Relaxed surfaces of PbY2Te4 (Pnma)

Miller indices refer to the conventional cell with roughly a = 14.7 Å, b = 4.4 Å, c = 14.8 Å. A slab's termination, or an adsorbate's site, needn't be the most stable one. Unless it was free, the lattice is the bulk crystal's, which may come from another functional.

A (001) slab (4 Pb, 16 Te and 8 Y atoms), relaxed in r2SCAN:
28
Lattice="4.4159 0 0 0 14.5771 0 0 0 30.4972" pbc="T T F"
Te 3.312 11.548 7.678
Y 1.104 9.844 8.742
Te 3.312 7.749 9.576
Te 1.104 0.483 9.737
Y 3.312 13.134 10.336
Pb 1.104 5.478 10.547
Te 1.104 11.116 11.383
Te 3.312 3.483 11.729
Pb 3.312 9.091 12.493
Y 1.104 1.42 12.618
Te 1.104 6.774 13.245
Te 3.312 14.022 13.418
Y 3.312 4.899 14.472
Te 1.104 10.285 15.197
Te 1.104 2.997 15.3
Y 3.312 12.187 16.026
Te 3.312 6.734 17.079
Te 1.104 14.063 17.252
Y 1.104 8.709 17.879
Pb 3.312 1.802 18.004
Te 3.312 10.771 18.769
Te 1.104 3.828 19.114
Pb 1.104 12.767 19.951
Y 3.312 5.845 20.161
Te 1.104 7.771 20.76
Te 3.312 0.46 20.922
Y 1.104 2.555 21.755
Te 3.312 4.259 22.82

A (102) slab (8 Pb, 32 Te and 16 Y atoms), relaxed in r2SCAN with the first 24 atoms held:
56
Lattice="4.4159 0 0 0 32.7896 0 0 0 28.9503" pbc="T T F"
Te 1.104 8.683 12.445
Te 3.312 29.586 12.456
Te 1.104 4.412 12.634
Te 1.104 13.419 12.573
Te 1.104 0.347 12.714
Y 3.312 15.57 12.735
Y 3.312 6.511 12.782
Pb 3.312 11.038 12.977
Te 1.104 25.937 13.003
Te 1.104 17.695 13.089
Te 3.312 21.809 13.15
Pb 3.312 2.149 14.321
Pb 1.104 30.641 14.629
Te 1.104 10.98 15.8
Te 3.312 6.853 15.947
Te 3.312 15.094 15.861
Pb 1.104 21.752 15.973
Y 1.104 17.22 16.216
Y 1.104 26.279 16.168
Te 3.312 32.442 16.236
Te 3.312 28.377 16.316
Te 3.312 19.371 16.377
Te 1.104 3.203 16.494
Te 3.312 24.107 16.505
Pb 3.312 21.716 8.099
Te 1.104 30.837 9.021
Te 3.312 2.123 9.147
Pb 1.104 8.663 9.449
Te 3.312 26.638 9.376
Te 3.312 6.325 9.56
Te 3.312 11.128 9.618
Te 3.312 15.37 9.61
Te 3.312 19.269 9.642
Y 1.104 4.001 9.724
Y 1.104 13.357 9.669
Te 1.104 23.069 9.69
Y 1.104 28.318 10.674
Y 3.312 32.096 10.655
Y 1.104 20.462 11.431
Y 3.312 24.578 11.511
Y 1.104 8.212 17.439
Y 3.312 12.327 17.52
Y 1.104 0.694 18.295
Y 3.312 4.472 18.277
Y 3.312 28.788 19.227
Te 3.312 9.721 19.26
Te 1.104 13.52 19.308
Te 1.104 17.419 19.341
Y 3.312 19.433 19.281
Te 1.104 21.661 19.332
Te 1.104 26.464 19.39
Pb 3.312 24.127 19.502
Te 1.104 6.152 19.575
Te 1.104 30.666 19.803
Te 3.312 1.952 19.929
Pb 1.104 11.074 20.852

A (103) slab (12 Pb, 48 Te and 24 Y atoms), relaxed in r2SCAN with the first 50 atoms held:
84
Lattice="4.4159 0 0 0 46.2344 0 0 0 32.2292" pbc="T T F"
Y 3.312 38.645 12.04
Te 1.104 36.547 12.196
Te 3.312 14.558 12.381
Y 1.104 12.46 12.538
Y 3.312 23.726 12.899
Te 1.104 32.536 12.862
Pb 1.104 7.953 12.998
Te 3.312 28.985 13.119
Te 3.312 10.359 13.185
Y 1.104 19.83 13.516
Te 3.312 5.654 13.741
Te 3.312 1.348 13.848
Y 1.104 3.503 13.892
Te 1.104 25.453 14.187
Pb 3.312 34.55 14.192
Te 1.104 43.503 14.381
Te 3.312 21.39 14.928
Pb 1.104 30.343 15.117
Te 3.312 39.44 15.122
Y 3.312 15.156 15.417
Te 1.104 17.31 15.461
Te 1.104 13.004 15.567
Y 3.312 45.063 15.793
Te 1.104 8.299 16.124
Te 1.104 35.908 16.19
Pb 3.312 10.706 16.311
Te 3.312 32.357 16.447
Y 1.104 41.167 16.41
Y 3.312 6.198 16.771
Te 1.104 4.101 16.927
Te 3.312 28.346 17.113
Y 1.104 26.248 17.269
Te 1.104 0.089 17.593
Y 3.312 37.513 17.63
Pb 1.104 21.74 17.729
Te 3.312 42.773 17.85
Te 3.312 24.147 17.916
Y 1.104 33.618 18.247
Te 3.312 19.442 18.473
Te 3.312 15.136 18.579
Y 1.104 17.291 18.623
Pb 3.312 2.104 18.923
Te 1.104 39.241 18.918
Te 1.104 11.056 19.112
Te 3.312 35.178 19.659
Pb 1.104 44.131 19.848
Te 3.312 6.994 19.853
Y 3.312 28.944 20.148
Te 1.104 31.098 20.192
Te 1.104 26.792 20.299
Te 3.312 0.858 7.671
Y 1.104 45.118 8.141
Te 3.312 42.878 8.269
Pb 1.104 40.335 8.465
Te 3.312 38.033 8.861
Te 3.312 33.802 9.098
Y 1.104 35.753 9.37
Te 1.104 29.694 9.565
Pb 3.312 20.449 9.978
Te 3.312 25.544 10.543
Y 3.312 1.55 10.68
Te 1.104 3.587 10.842
Y 3.312 31.207 10.979
Te 1.104 45.539 11.039
Te 1.104 22.073 11.293
Te 1.104 40.782 11.413
Pb 3.312 43.243 11.469
Y 1.104 27.433 11.566
Te 3.312 18.344 11.944
Y 3.312 12.657 20.611
Te 1.104 3.625 20.789
Pb 3.312 24.497 20.878
Y 1.104 8.634 21.103
Te 1.104 22.076 21.082
Y 3.312 19.874 21.345
Te 3.312 46.101 21.328
Te 1.104 17.892 21.689
Te 1.104 14.067 22.228
Y 3.312 5.143 22.459
Te 3.312 10.311 22.698
Y 1.104 1.523 22.827
Te 1.104 6.876 23.56
Pb 1.104 11.854 24.091
Te 3.312 2.782 24.42
